Relaxed structures from a DFT study of an O vacancy near the interface of SiO2 on Si3N4

They can include metastable forms and reference structures, such as a clean host or a free molecule. Learned potentials proposed many of the starting structures, and made any amorphous part.

A periodic cell (H11N81O74Si97, charge +1, net moment 1 μB), relaxed in r2SCAN:
263
Lattice="11.3 0 0 0 11.3 0 0.0291 0.0511 25.4063" pbc="T T T"
O 6.276 10.154 0.118
Si 6.846 8.635 0.233
N 1.767 6.479 0.316
Si 3.195 9.755 0.298
O 10.48 10.607 0.34
O 8.926 5.969 0.401
N 10.7 7.88 0.413
Si 9.619 2.256 0.697
O 4.938 5.943 0.804
N 4.165 8.385 0.794
O 11.087 2.936 0.906
N 1.655 9.284 0.861
Si 1.151 2.003 1.078
Si 6.075 4.829 1.115
N 3.761 11.166 1.079
N 8.296 3.117 1.287
Si 3.452 3.835 1.327
Si 5.496 10.932 1.269
Si 9.99 6.645 1.414
N 6.253 1.06 1.604
O 2.547 2.54 1.696
N 5.059 3.531 1.736
N 9.248 0.885 1.849
N 6.61 7.973 1.814
Si 1.503 6.144 1.946
Si 10.6 11.137 1.907
N 11.18 5.517 1.978
Si 7.759 1.616 2.077
N 0.663 0.883 2.234
N 2.687 4.974 2.323
N 7.084 5.302 2.442
Si 5.014 8.428 2.36
Si 1.292 9.202 2.566
Si 5.503 2.17 2.723
Si 8.022 3.912 2.799
N 5.196 10.066 2.784
Si 7.387 6.947 2.947
N 9.143 7.138 2.898
N 10.969 9.772 2.86
Si 3.747 11.03 2.877
H 10.258 9.056 2.962
N 1.467 7.551 3.056
N 7.058 2.567 3.408
Si 10.97 4.623 3.437
H 3.626 6.881 3.458
N 2.377 10.188 3.501
N 4.298 1.27 3.625
N 0.868 3.436 3.736
N 9.485 3.851 3.72
N 4.398 7.493 3.675
Si 0.701 1.706 3.841
Si 2.373 4.252 3.845
H 9.712 1.863 4.09
N 10.458 1.291 4.452
Si 9.661 6.729 4.527
N 11.164 6.004 4.622
N 6.828 7.398 4.574
N 2.421 5.681 4.722
Si 1.345 6.929 4.711
N 1.955 1.147 4.906
N 3.427 3.529 4.985
Si 3.522 1.865 5.096
N 8.44 5.558 5.093
Si 5.244 7.213 5.143
Si 1.895 10.719 5.091
H 7.426 2.453 5.195
Si 9.033 4.024 5.443
N 0.331 10.409 5.668
Si 10.285 0.31 5.777
N 9.276 7.777 5.845
N 8.083 2.701 5.946
Si 3.314 4.997 5.949
Si 7.792 6.846 5.908
N 4.875 5.668 6.003
N 1.857 7.712 6.2
N 3.086 10.148 6.223
N 8.929 10.677 6.265
H 10.855 5.011 6.355
H 5.576 10.66 6.412
N 5.073 8.276 6.541
N 10.175 4.315 6.641
N 4.202 1.523 6.656
Si 3.364 8.53 6.783
Si 9.309 9.082 6.889
Si 4.304 11.124 6.953
N 10.744 0.858 7.309
N 2.284 5.188 7.36
Si 5.802 5.269 7.414
N 7.017 6.547 7.383
Si 0.368 10.646 7.374
Si 7.485 2.488 7.535
N 6.08 3.543 7.622
Si 1.834 6.809 7.73
N 7.717 9.16 7.748
Si 8.003 10.898 7.743
Si 6.35 8.131 7.824
N 6.818 0.867 7.906
Si 4.698 2.542 8.042
N 10.775 9.29 7.951
N 1.642 0.216 8.142
N 0.596 3.169 8.245
Si 10.262 3.804 8.23
N 3.176 7.703 8.318
Si 0.541 1.506 8.401
N 8.933 2.73 8.501
Si 1.969 4.067 8.602
N 4.234 10.839 8.689
N 3.276 3.08 8.814
N 4.902 5.534 8.831
N 0.6 6.963 8.946
Si 5.691 0.362 9.226
N 8.916 11.186 9.174
Si 0.249 8.615 9.304
Si 4.313 7.016 9.42
N 5.659 8.118 9.433
Si 2.608 10.976 9.426
Si 9.42 1.49 9.587
N 10.238 4.854 9.586
H 5.263 4.963 9.587
N 5.118 1.859 9.672
N 1.701 9.563 9.879
N 11.105 1.319 9.976
H 9.36 4.897 10.082
N 1.716 4.816 10.155
Si 0.263 5.74 10.188
Si 3.584 2.304 10.341
N 6.519 10.636 10.277
N 2.433 1.024 10.657
Si 8.106 11.175 10.668
Si 5.983 9.091 10.795
N 10.895 8.701 10.898
N 8.46 1.577 10.995
N 3.857 6.501 11.02
H 8.823 7.002 11.013
Si 2.931 5.037 11.337
Si 0.684 0.979 11.389
Si 1.145 9.275 11.467
N 3.715 3.5 11.609
Si 9.976 7.528 11.749
N 11.201 6.273 11.823
O 7.199 8.718 11.857
N 4.616 9.084 11.869
N 8.849 10.746 12.202
Si 3.773 7.649 12.291
N 0.896 10.757 12.256
N 2.06 8.1 12.427
Si 9.183 1.167 12.475
N 10.837 1.767 12.623
O 2.239 5.447 12.784
Si 1.169 6.673 12.916
O 5.561 4.726 13.04
Si 7.616 9.875 12.972
N 6.255 10.978 12.989
Si 4.624 3.391 13.08
O 5.656 2.184 13.233
Si 4.781 10.162 13.22
N 9.57 8.118 13.321
O 3.404 10.963 13.288
H 10.17 8.902 13.566
Si 1.833 10.899 13.649
O 8.179 1.578 13.704
N 4.57 7.062 13.793
Si 6.635 1.094 13.86
Si 10.973 2.936 13.915
O 7.378 6.735 13.875
Si 5.918 5.984 13.978
O 1.662 1.127 14.092
O 3.637 3.127 14.367
O 0.726 7.067 14.449
Si 8.375 7.866 14.518
O 1.092 3.438 14.62
N 7.648 9.417 14.664
O 1.325 9.782 14.725
Si 2.305 2.378 14.881
N 4.919 9.573 14.851
O 10.237 2.233 15.199
Si 4.385 8.019 15.221
O 6.425 0.556 15.401
Si 1.359 8.273 15.362
O 6.105 5.313 15.455
Si 6.34 10.211 15.589
O 2.872 7.908 15.712
O 9.019 7.543 15.98
O 2.498 1.678 16.342
O 5.252 7.478 16.483
Si 10.332 1.893 16.736
O 0.648 8.282 16.819
Si 5.983 6.098 16.855
O 0.108 0.764 17.099
O 8.842 1.652 17.239
O 9.674 5.442 17.248
O 6.21 9.984 17.206
Si 1.7 0.733 17.424
Si 8.872 6.881 17.426
O 10.982 3.171 17.588
O 1.999 10.433 17.573
O 7.342 6.481 17.666
O 5.184 5.09 17.783
Si 10.729 4.625 18.032
Si 1.14 9.155 18.113
O 4.618 2.723 18.377
O 7.198 3.3 18.498
Si 7.933 1.844 18.555
Si 5.839 10.771 18.584
O 4.366 0.128 18.732
O 6.83 0.721 18.664
Si 5.684 3.886 18.726
O 9.549 7.577 18.714
O 2.182 1.457 18.793
O 11.058 9.705 18.764
Si 3.766 1.58 19.141
O 0.21 5.235 19.21
O 1.953 8.218 19.182
Si 9.926 8.912 19.6
O 8.948 1.635 19.79
O 8.532 9.679 19.797
O 6.017 9.847 19.911
O 5.691 4.58 20.181
O 3.784 6.532 20.247
Si 2.471 7.452 20.537
O 3.859 2.086 20.669
O 1.766 3.822 20.728
Si 0.668 4.999 20.799
Si 7.32 9.862 20.88
Si 4.804 5.578 21.104
O 1.311 6.441 21.127
O 10.562 8.767 21.087
Si 8.886 1.019 21.298
O 7.585 0.048 21.527
Si 3.075 3.215 21.513
O 10.583 4.551 21.519
O 10.176 0.088 21.587
O 2.853 8.527 21.688
O 3.942 4.506 21.972
O 5.775 6.502 21.974
O 7.245 8.687 21.992
O 8.885 2.394 22.157
Si 10.802 10.004 22.156
O 1.083 10.313 22.358
Si 9.973 3.495 22.646
O 2.59 2.41 22.793
Si 6.79 7.378 22.878
Si 2.159 9.257 22.956
O 11.237 2.617 23.095
O 8.065 6.444 23.274
O 10.096 9.512 23.509
Si 1.386 2.895 23.724
O 1.43 4.589 23.718
O 1.253 8.179 23.767
O 9.288 4.286 23.864
O 3.653 6.534 23.983
O 3.199 9.866 24.046
N 6.087 7.78 24.383
Si 8.27 5.375 24.499
Si 2.511 5.497 24.567
H 9.502 1.781 24.75
O 1.538 1.836 24.933
O 6.852 4.785 25.044
Si 4.668 7.174 25.126
Si 9.935 9.292 25.101
O 3.313 4.223 25.177
O 8.416 8.896 25.334
Si 1.055 8.008 25.364

A periodic cell (H11N81O74Si97, charge -1, net moment 1 μB), relaxed in r2SCAN:
263
Lattice="11.3 0 0 0 11.3 0 0.0291 0.0511 25.4063" pbc="T T T"
O 6.298 10.151 0.128
Si 6.869 8.629 0.231
N 1.79 6.474 0.322
Si 3.211 9.75 0.298
O 10.505 10.6 0.327
O 8.936 5.962 0.408
N 10.72 7.871 0.412
Si 9.624 2.248 0.677
O 4.964 5.953 0.818
N 4.186 8.383 0.796
O 11.094 2.921 0.893
N 1.673 9.275 0.865
Si 1.164 1.997 1.054
Si 6.09 4.828 1.118
N 3.776 11.16 1.085
N 8.31 3.108 1.293
Si 3.467 3.829 1.326
Si 5.51 10.924 1.274
Si 10.003 6.641 1.413
N 6.266 1.054 1.608
O 2.554 2.537 1.688
N 5.073 3.528 1.746
N 9.256 0.871 1.834
N 6.63 7.971 1.818
Si 1.515 6.136 1.944
Si 10.614 11.13 1.891
N 11.191 5.509 1.981
Si 7.774 1.608 2.077
N 0.675 0.879 2.22
N 2.697 4.965 2.323
Si 5.03 8.421 2.36
N 7.097 5.294 2.45
Si 1.304 9.194 2.563
Si 5.515 2.164 2.726
Si 8.034 3.904 2.802
N 5.21 10.06 2.79
N 9.155 7.129 2.905
N 10.981 9.768 2.85
Si 3.759 11.022 2.879
Si 7.399 6.942 2.953
H 10.268 9.053 2.958
N 1.473 7.543 3.058
N 7.072 2.557 3.411
Si 10.977 4.619 3.442
H 3.635 6.879 3.457
N 2.386 10.182 3.498
N 4.307 1.264 3.624
N 0.873 3.428 3.734
N 9.492 3.85 3.729
N 4.41 7.486 3.674
Si 0.707 1.696 3.83
Si 2.379 4.244 3.842
H 9.721 1.861 4.098
N 10.464 1.276 4.444
Si 9.665 6.721 4.538
N 11.168 5.995 4.627
N 6.834 7.392 4.579
N 2.427 5.673 4.718
Si 1.349 6.92 4.712
N 1.96 1.139 4.895
N 3.433 3.521 4.979
Si 3.526 1.857 5.096
N 8.443 5.554 5.108
Si 1.897 10.709 5.089
H 7.43 2.449 5.208
Si 5.248 7.209 5.151
Si 9.038 4.019 5.454
N 0.334 10.396 5.66
Si 10.291 0.298 5.777
N 9.278 7.772 5.85
Si 7.793 6.846 5.921
N 8.089 2.696 5.955
Si 3.316 4.987 5.95
N 4.879 5.66 6.004
N 1.852 7.701 6.197
N 3.087 10.135 6.212
N 8.93 10.669 6.265
H 10.861 4.997 6.377
H 5.572 10.66 6.381
N 5.071 8.271 6.543
N 4.202 1.517 6.649
N 10.179 4.3 6.652
Si 3.359 8.517 6.785
Si 9.306 9.076 6.898
Si 4.304 11.114 6.943
N 10.753 0.843 7.302
N 2.28 5.166 7.351
Si 5.803 5.262 7.423
N 7.011 6.55 7.392
Si 0.371 10.628 7.372
Si 7.489 2.475 7.547
N 6.083 3.536 7.62
Si 1.828 6.788 7.729
N 7.708 9.154 7.742
Si 8.001 10.892 7.748
N 6.814 0.857 7.89
Si 6.336 8.133 7.85
N 10.77 9.277 7.945
Si 4.694 2.536 8.048
N 1.649 0.193 8.133
N 0.598 3.146 8.247
Si 10.264 3.78 8.243
N 3.171 7.68 8.305
Si 0.548 1.482 8.407
N 8.94 2.7 8.512
Si 1.969 4.052 8.61
N 4.235 10.824 8.668
N 3.274 3.065 8.817
N 4.906 5.534 8.833
N 0.585 6.937 8.927
Si 5.682 0.355 9.213
N 8.893 11.171 9.185
Si 0.247 8.593 9.301
Si 4.302 7.01 9.429
N 5.62 8.143 9.447
Si 2.612 10.953 9.427
Si 9.427 1.461 9.614
N 10.228 4.847 9.581
H 5.249 4.96 9.596
N 5.121 1.851 9.657
N 1.705 9.53 9.858
N 11.115 1.267 9.968
N 1.725 4.814 10.145
H 9.403 4.779 10.159
Si 0.259 5.722 10.197
N 6.486 10.638 10.276
Si 3.598 2.299 10.367
N 2.449 0.994 10.644
Si 8.073 11.166 10.682
Si 5.866 9.135 10.832
N 10.906 8.668 10.886
N 8.477 1.556 11.02
N 3.859 6.505 11.013
H 8.796 7.038 11.057
Si 2.952 5.014 11.334
Si 0.684 0.885 11.389
Si 1.176 9.207 11.464
N 3.785 3.515 11.591
N 11.171 6.23 11.822
Si 9.979 7.525 11.776
O 7.043 8.711 11.902
N 4.455 9.184 11.877
N 0.954 10.678 12.248
N 8.737 10.702 12.211
Si 3.751 7.646 12.298
N 2.024 7.995 12.399
Si 9.171 1.115 12.514
N 10.839 1.627 12.6
O 2.248 5.39 12.759
O 5.727 4.804 12.859
Si 1.152 6.573 12.93
Si 7.452 9.9 12.983
N 6.107 11.02 13.005
Si 4.73 3.501 13.089
O 5.746 2.26 13.196
N 9.625 8.147 13.337
Si 4.593 10.256 13.288
O 3.217 11.087 13.512
H 10.219 8.943 13.553
N 4.627 7.068 13.734
O 8.186 1.494 13.761
Si 1.645 10.731 13.814
Si 6.598 1.113 13.889
Si 6.004 6.002 13.898
O 7.453 6.78 13.862
Si 0.254 1.948 14.133
O 1.511 2.911 14.061
O 3.912 3.478 14.448
O 0.752 6.828 14.488
Si 8.407 7.935 14.524
O 0.786 0.489 14.626
O 1.37 9.385 14.644
N 7.566 9.437 14.643
N 4.821 9.561 14.867
O 10.453 2.391 15.23
Si 4.407 7.954 15.208
O 6.353 0.552 15.414
O 6.172 5.278 15.35
Si 1.405 7.985 15.439
Si 2.534 3.259 15.454
Si 6.26 10.203 15.593
O 2.939 7.653 15.761
O 9.061 7.709 15.982
O 2.632 1.534 16.104
O 5.404 7.461 16.387
Si 10.44 2.032 16.804
Si 6.106 6.057 16.761
O 0.715 8.16 16.885
O 9.932 5.587 17.136
Si 1.79 0.764 17.246
O 0.163 0.853 17.169
O 8.902 1.688 17.166
O 6.171 9.961 17.204
Si 9.005 6.88 17.359
O 7.471 6.412 17.547
O 2.016 10.425 17.463
O 10.957 3.268 17.694
O 5.291 5.092 17.72
Si 1.194 9.172 18.082
O 4.69 2.727 18.343
Si 10.35 4.594 18.35
Si 8.009 1.839 18.491
O 7.242 3.276 18.493
O 6.914 0.694 18.591
Si 5.878 10.784 18.576
O 2.248 1.47 18.657
Si 5.747 3.891 18.681
O 9.516 7.628 18.711
O 11.104 9.71 18.735
O 4.421 0.14 18.769
Si 3.789 1.605 19.071
O 0.21 5.319 19.218
O 2.026 8.304 19.209
Si 9.967 8.929 19.567
O 8.99 1.58 19.753
O 8.602 9.738 19.835
O 6.074 9.858 19.909
O 5.721 4.599 20.14
O 3.844 6.58 20.232
Si 2.515 7.48 20.524
O 3.836 2.118 20.612
Si 0.67 5.066 20.735
O 1.746 3.852 20.75
Si 7.367 9.888 20.881
Si 4.837 5.586 21.063
O 10.61 8.786 21.067
O 1.386 6.47 21.151
Si 8.921 1.033 21.27
Si 3.07 3.243 21.463
O 7.616 0.069 21.553
O 10.204 0.109 21.63
O 10.637 4.633 21.596
O 2.911 8.54 21.706
O 3.962 4.523 21.934
O 5.807 6.488 21.978
O 7.272 8.702 22
O 8.924 2.428 22.108
Si 10.828 10.008 22.14
O 1.105 10.318 22.383
Si 10.006 3.528 22.62
O 2.624 2.438 22.774
Si 6.815 7.383 22.86
Si 2.189 9.257 22.95
O 11.243 2.619 23.108
O 8.088 6.452 23.288
O 10.123 9.488 23.498
Si 1.406 2.895 23.693
O 1.446 4.582 23.76
O 1.288 8.176 23.773
O 9.289 4.263 23.877
O 3.677 6.535 23.992
O 3.22 9.869 24.057
N 6.113 7.779 24.383
Si 8.289 5.368 24.493
Si 2.539 5.491 24.566
H 9.493 1.77 24.735
O 1.566 1.838 24.917
O 6.868 4.782 25.053
Si 4.695 7.173 25.124
Si 9.96 9.283 25.083
O 3.366 4.234 25.181
Si 1.077 7.999 25.361
O 8.441 8.902 25.352

A periodic cell (H11N81O74Si97, charge -1, net moment 1 μB), relaxed in r2SCAN:
263
Lattice="11.3 0 0 0 11.3 0 0.0291 0.0511 25.4063" pbc="T T T"
O 6.296 10.15 0.13
Si 6.867 8.629 0.234
N 1.79 6.474 0.325
Si 3.207 9.747 0.297
O 10.506 10.598 0.326
O 8.92 5.973 0.412
N 10.718 7.871 0.419
Si 9.621 2.251 0.671
O 4.961 5.958 0.828
N 4.183 8.384 0.803
O 11.089 2.922 0.905
N 1.67 9.273 0.866
Si 1.16 1.997 1.053
Si 6.086 4.83 1.117
N 3.773 11.159 1.084
N 8.305 3.106 1.291
Si 3.465 3.829 1.325
Si 5.507 10.923 1.273
Si 9.998 6.639 1.411
N 6.262 1.054 1.609
O 2.551 2.538 1.687
N 9.255 0.87 1.836
N 5.071 3.529 1.751
N 6.627 7.973 1.825
Si 1.512 6.134 1.943
Si 10.612 11.129 1.888
N 11.188 5.508 1.98
Si 7.772 1.605 2.073
N 0.674 0.877 2.221
N 2.695 4.964 2.325
Si 5.027 8.422 2.362
N 7.094 5.292 2.454
Si 1.3 9.191 2.561
Si 5.513 2.164 2.725
Si 8.031 3.901 2.799
N 5.207 10.061 2.793
N 9.153 7.125 2.908
N 10.977 9.768 2.853
Si 3.756 11.02 2.875
Si 7.397 6.94 2.951
H 10.265 9.052 2.952
N 1.47 7.54 3.061
N 7.071 2.554 3.412
Si 10.977 4.612 3.435
H 3.634 6.878 3.457
N 2.384 10.178 3.496
N 4.304 1.262 3.624
N 0.873 3.424 3.737
N 9.492 3.843 3.724
N 4.407 7.487 3.679
Si 0.707 1.692 3.826
Si 2.378 4.241 3.841
H 9.716 1.837 4.079
N 10.466 1.273 4.445
Si 9.665 6.712 4.534
N 11.168 5.987 4.628
N 6.835 7.385 4.582
N 2.427 5.668 4.722
Si 1.348 6.915 4.711
N 1.957 1.133 4.899
N 3.431 3.516 4.981
Si 3.524 1.852 5.092
N 8.445 5.543 5.111
Si 5.249 7.203 5.148
Si 1.899 10.703 5.084
H 7.432 2.444 5.196
Si 9.042 4.008 5.447
N 0.336 10.383 5.657
Si 10.293 0.286 5.768
N 8.089 2.687 5.948
Si 3.318 4.98 5.948
Si 7.794 6.834 5.919
N 9.28 7.76 5.85
N 4.88 5.653 6.005
N 1.853 7.693 6.201
N 3.089 10.126 6.209
N 8.931 10.659 6.257
H 10.87 4.982 6.362
H 5.576 10.655 6.375
N 5.071 8.263 6.545
N 10.188 4.286 6.644
N 4.201 1.51 6.651
Si 3.36 8.509 6.784
Si 9.306 9.066 6.891
Si 4.307 11.106 6.936
N 10.754 0.831 7.295
N 2.286 5.158 7.354
Si 5.806 5.254 7.419
N 7.013 6.539 7.393
Si 0.371 10.615 7.365
Si 7.492 2.468 7.537
N 6.085 3.527 7.621
Si 1.832 6.779 7.729
N 7.707 9.145 7.735
Si 7.999 10.881 7.735
Si 6.338 8.122 7.844
N 6.816 0.85 7.887
N 10.769 9.266 7.942
Si 4.698 2.526 8.045
N 1.654 0.181 8.123
N 0.604 3.137 8.246
Si 10.269 3.773 8.234
N 3.174 7.671 8.309
Si 0.556 1.472 8.389
N 8.945 2.692 8.5
Si 1.974 4.044 8.609
N 4.241 10.814 8.664
N 3.281 3.059 8.823
N 4.909 5.522 8.833
N 0.588 6.925 8.928
Si 5.688 0.344 9.208
N 8.899 11.155 9.17
Si 0.242 8.58 9.296
Si 4.308 7 9.427
N 5.628 8.129 9.446
Si 2.618 10.937 9.414
Si 9.436 1.444 9.587
N 10.234 4.833 9.581
H 5.267 4.956 9.595
N 5.125 1.838 9.66
N 1.703 9.519 9.849
N 11.122 1.247 9.949
N 1.728 4.804 10.148
H 9.405 4.765 10.154
Si 0.26 5.713 10.198
N 6.498 10.626 10.266
Si 3.601 2.283 10.361
N 2.452 0.979 10.638
Si 8.085 11.153 10.669
Si 5.887 9.122 10.826
N 10.906 8.65 10.886
N 8.491 1.547 10.996
N 3.871 6.491 11.016
H 8.802 7.013 11.07
Si 2.954 5.011 11.331
Si 0.695 0.856 11.356
Si 1.179 9.186 11.452
N 3.772 3.496 11.606
N 11.181 6.219 11.829
Si 9.981 7.511 11.789
O 7.068 8.703 11.892
N 4.477 9.171 11.872
N 0.964 10.66 12.236
N 8.761 10.697 12.2
Si 3.766 7.64 12.297
N 2.037 7.985 12.387
Si 9.183 1.112 12.488
N 10.869 1.614 12.57
O 2.255 5.375 12.766
O 5.705 4.798 12.899
Si 1.164 6.569 12.93
Si 7.484 9.885 12.981
N 6.139 11.013 12.98
Si 4.731 3.492 13.078
O 5.709 2.239 13.212
N 9.624 8.133 13.349
Si 4.631 10.25 13.272
O 3.259 11.104 13.472
H 10.225 8.922 13.57
O 8.182 1.517 13.71
N 4.626 7.072 13.742
Si 1.695 10.72 13.775
Si 6.612 1.103 13.869
Si 6.001 6.008 13.932
O 7.449 6.774 13.875
Si 0.209 1.917 14.125
O 1.394 3.011 14.201
O 3.887 3.441 14.458
O 0.786 6.833 14.491
O 0.922 0.538 14.59
Si 8.413 7.921 14.557
O 1.419 9.395 14.63
N 7.579 9.436 14.643
N 4.835 9.58 14.86
O 10.339 2.238 15.152
Si 4.423 7.976 15.212
O 6.366 0.559 15.39
Si 2.569 3.08 15.369
O 6.144 5.284 15.381
Si 1.426 8 15.442
Si 6.28 10.212 15.602
O 2.958 7.659 15.777
O 9.047 7.693 16.009
O 2.607 1.621 16.182
O 5.446 7.503 16.369
Si 10.445 2.099 16.77
Si 6.114 6.09 16.791
O 0.716 8.2 16.866
O 0.133 0.864 17.135
O 8.925 1.784 17.196
O 9.943 5.564 17.16
O 6.183 10.011 17.21
Si 1.73 0.776 17.318
O 11.164 3.388 17.369
Si 9.033 6.83 17.392
O 2.005 10.454 17.459
O 7.468 6.42 17.579
O 5.218 5.176 17.73
Si 1.177 9.191 18.085
O 4.532 2.841 18.317
Si 10.233 4.403 18.367
Si 8.046 1.98 18.529
O 7.114 3.312 18.468
O 6.955 0.782 18.553
Si 5.924 10.88 18.571
O 4.448 0.226 18.728
O 2.216 1.47 18.703
Si 5.654 3.949 18.678
O 9.515 7.65 18.72
O 11.093 9.735 18.733
Si 3.769 1.651 19.091
O 0.183 5.228 19.158
O 2.022 8.329 19.192
Si 9.957 8.944 19.573
O 8.963 1.567 19.799
O 8.597 9.757 19.86
O 6.075 9.948 19.906
O 5.651 4.619 20.148
O 3.812 6.597 20.241
Si 2.469 7.481 20.514
O 3.847 2.144 20.631
Si 0.625 5.05 20.667
O 1.737 3.854 20.759
Si 7.356 9.916 20.894
Si 4.793 5.608 21.085
O 1.334 6.469 21.097
O 10.623 8.816 21.066
Si 8.9 1.048 21.312
Si 3.052 3.263 21.48
O 7.606 0.073 21.611
O 10.638 4.652 21.62
O 10.192 0.13 21.671
O 2.866 8.543 21.697
O 3.931 4.547 21.971
O 5.779 6.501 21.992
O 7.239 8.711 21.994
O 8.898 2.442 22.15
Si 10.818 10.026 22.153
O 1.093 10.338 22.416
Si 9.997 3.546 22.617
O 2.613 2.437 22.781
Si 6.801 7.392 22.858
Si 2.171 9.26 22.953
O 11.224 2.621 23.116
O 8.074 6.46 23.288
O 10.109 9.477 23.501
Si 1.388 2.893 23.691
O 1.436 4.576 23.783
O 1.276 8.174 23.776
O 9.292 4.276 23.892
O 3.672 6.541 23.999
O 3.216 9.858 24.058
N 6.109 7.782 24.39
Si 8.282 5.376 24.49
Si 2.537 5.487 24.565
H 9.495 1.767 24.733
O 1.554 1.834 24.917
O 6.862 4.786 25.056
Si 4.691 7.175 25.128
Si 9.957 9.28 25.085
O 3.377 4.239 25.183
Si 1.073 7.996 25.361
O 8.441 8.904 25.372
